Relaxed crystal structures

CaBiMgTaO6 (P21), relaxed in r2SCAN:
{"group": "P2_1", "cell": {"a": 5.475, "b": 5.668, "c": 7.86, "beta": 89.71}, "sites": [["Bi", "2a", 0.7383, 0.06, -0.0016], ["Ca", "2a", 0.76, 0.9652, 0.5022], ["Mg", "2a", 0.7521, 0.5173, 0.7468], ["Ta", "2a", 0.2436, 0.016, 0.7372], ["O", "2a", 0.8498, 0.4896, 0.0062], ["O", "2a", 0.6524, 0.5541, 0.4948], ["O", "2a", 0.4406, 0.3101, 0.8031], ["O", "2a", 0.0619, 0.7269, 0.697], ["O", "2a", 0.9569, 0.2126, 0.7017], ["O", "2a", 0.5495, 0.8275, 0.7971]]}

PbLaMgTaO6 (R3), relaxed in r2SCAN:
{"group": "R3", "cell": {"a": 5.683, "c": 13.825}, "sites": [["La", "3a", 0, 0, 0.25], ["Pb", "3a", 0, 0, 0.7467], ["Mg", "3a", 0, 0, 0.0076], ["Ta", "3a", 0, 0, 0.5077], ["O", "9b", 0.5673, 0.9818, 0.2638], ["O", "9b", 0.4506, 0.0033, 0.7656]]}

BaPbMgTeO6 (F-43m), relaxed in r2SCAN:
{"group": "F-43m", "cell": {"a": 8.062}, "sites": [["Te", "4a", 0, 0, 0], ["Mg", "4b", 0.5, 0.5, 0.5], ["Ba", "4c", 0.25, 0.25, 0.25], ["Pb", "4d", 0.75, 0.75, 0.75], ["O", "24f", 0.2394, 0, 0]]}

BiMgZnVO6 (Ama2), relaxed in HSEsol:
{"group": "Ama2", "cell": {"a": 5.399, "b": 12.245, "c": 7.837}, "sites": [["Bi", "4b", 0.25, 0.0921, 0], ["Mg", "4b", 0.25, 0.412, 0.1919], ["Zn", "4b", 0.25, 0.4092, 0.8085], ["V", "4b", 0.25, 0.6982, 0.0025], ["O", "4a", 0, 0, 0.1685], ["O", "4a", 0, 0, 0.8326], ["O", "8c", 0.008, 0.3832, 0.0012], ["O", "4b", 0.25, 0.7723, 0.1803], ["O", "4b", 0.25, 0.7789, 0.8326]]}

BiMgZnVO6 (P21/m), relaxed in r2SCAN:
{"group": "P2_1/m", "cell": {"a": 12.242, "b": 5.45, "c": 7.896, "beta": 90.06}, "sites": [["Bi", "2e", 0.0938, 0.25, 0.0148], ["Bi", "2e", 0.4072, 0.75, 0.5123], ["Zn", "2e", 0.0957, 0.75, 0.6872], ["Zn", "2e", 0.0843, 0.75, 0.3022], ["Mg", "2e", 0.4062, 0.25, 0.1874], ["Mg", "2e", 0.4158, 0.25, 0.8009], ["V", "2e", 0.1985, 0.25, 0.4786], ["V", "2e", 0.3016, 0.75, 0.9782], ["O", "4f", 0.992, 0.0034, 0.1701], ["O", "4f", 0.5068, -0.0031, 0.6705], ["O", "4f", 0.1177, 0.51, 0.4922], ["O", "4f", 0.3825, 0.4913, 0.9934], ["O", "2e", 0.2944, 0.25, 0.6321], ["O", "2e", 0.2033, 0.75, 0.1281], ["O", "2e", 0.2577, 0.25, 0.2859], ["O", "2e", 0.2448, 0.75, 0.7834]]}

BiMgZnO2(AsO4) (P21/m), relaxed in r2SCAN:
{"group": "P2_1/m", "cell": {"a": 12.166, "b": 5.401, "c": 7.923, "beta": 90.09}, "sites": [["Bi", "2e", 0.0949, 0.25, 0.0183], ["Bi", "2e", 0.4063, 0.75, 0.5156], ["Zn", "2e", 0.1012, 0.75, 0.6939], ["Zn", "2e", 0.0847, 0.75, 0.2993], ["Mg", "2e", 0.4019, 0.25, 0.191], ["Mg", "2e", 0.4131, 0.25, 0.796], ["As", "2e", 0.1985, 0.25, 0.4736], ["As", "2e", 0.3011, 0.75, 0.9718], ["O", "4f", 0.9914, 0.0039, 0.1716], ["O", "4f", 0.507, 0.9959, 0.6721], ["O", "4f", 0.1198, 0.5081, 0.4922], ["O", "4f", 0.3796, 0.4929, 0.9936], ["O", "2e", 0.2997, 0.25, 0.6158], ["O", "2e", 0.194, 0.75, 0.1036], ["O", "2e", 0.2495, 0.25, 0.2769], ["O", "2e", 0.2561, 0.75, 0.7708]]}
